Relaxed crystal structures

NdZrSb (I4/mmm), relaxed in r2SCAN+rVV10:
{"group": "I4/mmm", "cell": {"a": 4.323, "c": 17.125}, "sites": [["Nd", "4e", 0, 0, 0.178], ["Zr", "4c", 0, 0.5, 0], ["Sb", "4e", 0, 0, 0.3737]]}

CaTiSb2 (R-3m), relaxed in r2SCAN+rVV10:
{"group": "R-3m", "cell": {"a": 4.073, "c": 21.699}, "sites": [["Ca", "3a", 0, 0, 0], ["Ti", "3b", 0, 0, 0.5], ["Sb", "6c", 0, 0, 0.238]]}
